Relaxed crystal structures

GaAlTe2 (R3m), relaxed in HSE06+D3:
{"group": "R3m", "cell": {"a": 4.027, "c": 24.708}, "sites": [["Ga", "3a", 0, 0, 0], ["Al", "3a", 0, 0, 0.0997], ["Te", "3a", 0, 0, 0.817], ["Te", "3a", 0, 0, 0.6152]]}

InGaTe2 (R3m), relaxed in HSE06+D3:
{"group": "R3m", "cell": {"a": 4.138, "c": 25.201}, "sites": [["Ga", "3a", 0, 0, 0], ["In", "3a", 0, 0, 0.1028], ["Te", "3a", 0, 0, 0.8266], ["Te", "3a", 0, 0, 0.6185]]}

BiGaTe2 (R-3m), relaxed in HSE06+D3:
{"group": "R-3m", "cell": {"a": 4.35, "c": 21.186}, "sites": [["Bi", "3a", 0, 0, 0], ["Ga", "3b", 0, 0, 0.5], ["Te", "6c", 0, 0, 0.2465]]}

YGaTe2 (R-3m), relaxed in HSE06+D3:
{"group": "R-3m", "cell": {"a": 4.26, "c": 22.247}, "sites": [["Y", "3a", 0, 0, 0], ["Ga", "3b", 0, 0, 0.5], ["Te", "6c", 0, 0, 0.2524]]}

GaSiSbTe (R3m), relaxed in HSE06+D3:
{"group": "R3m", "cell": {"a": 3.98, "c": 24.065}, "sites": [["Ga", "3a", 0, 0, 0], ["Si", "3a", 0, 0, 0.0987], ["Sb", "3a", 0, 0, 0.8144], ["Te", "3a", 0, 0, 0.6136]]}

AgGaTe2 (R3m), relaxed in HSE06+D3:
{"group": "R3m", "cell": {"a": 4.335, "c": 19.391}, "sites": [["Ga", "3a", 0, 0, 0], ["Ag", "3a", 0, 0, 0.7506], ["Te", "3a", 0, 0, 0.6021], ["Te", "3a", 0, 0, 0.1371]]}

InGaTeSe (R3m), relaxed in HSE06+D3:
{"group": "R3m", "cell": {"a": 4.013, "c": 24.583}, "sites": [["Ga", "3a", 0, 0, 0], ["In", "3a", 0, 0, 0.1054], ["Se", "3a", 0, 0, 0.8229], ["Te", "3a", 0, 0, 0.2819]]}

BaGaSiH (R3m), relaxed in HSE06+D3:
{"group": "R3m", "cell": {"a": 4.147, "c": 16.627}, "sites": [["Ga", "3a", 0, 0, 0], ["H", "3a", 0, 0, 0.1035], ["Ba", "3a", 0, 0, 0.8065], ["Si", "3a", 0, 0, 0.299]]}

BaGaSnH (R3m), relaxed in r2SCAN:
{"group": "R3m", "cell": {"a": 4.503, "c": 17.269}, "sites": [["Ga", "3a", 0, 0, 0], ["H", "3a", 0, 0, 0.0981], ["Ba", "3a", 0, 0, 0.7975], ["Sn", "3a", 0, 0, 0.2899]]}

InGaTe2 (Cm), relaxed in HSE06+D3:
{"group": "Cm", "cell": {"a": 17.469, "b": 4.14, "c": 10.385, "beta": 100.7}, "sites": [["Ga", "2a", 0, 0, 0], ["Ga", "2a", 0.2643, 0, 0.8565], ["Ga", "2a", 0.5637, 0, 0.3396], ["In", "2a", 0.3799, 0, 0.7326], ["In", "2a", 0.6954, 0, 0.5051], ["In", "2a", 0.8847, 0, 0.1238], ["Te", "2a", 0.2758, 0, 0.1126], ["Te", "2a", 0.2992, 0, 0.4708], ["Te", "2a", 0.5902, 0, 0.0937], ["Te", "2a", 0.6725, 0, 0.7702], ["Te", "2a", 0.9741, 0, 0.3806], ["Te", "2a", 0.9895, 0, 0.7451]]}

InGaTe2 (Pm), relaxed in HSE06+D3:
{"group": "Pm", "cell": {"a": 7.189, "b": 4.129, "c": 8.724, "beta": 105.62}, "sites": [["Ga", "1a", 0, 0, 0], ["In", "1a", 0.0974, 0, 0.3083], ["In", "1b", 0.504, 0.5, 0.0268], ["Ga", "1b", 0.6078, 0.5, 0.3351], ["Te", "1a", 0.2768, 0, 0.854], ["Te", "1b", 0.7895, 0.5, 0.8587], ["Te", "1a", 0.4923, 0, 0.4789], ["Te", "1b", 0.9803, 0.5, 0.4799]]}
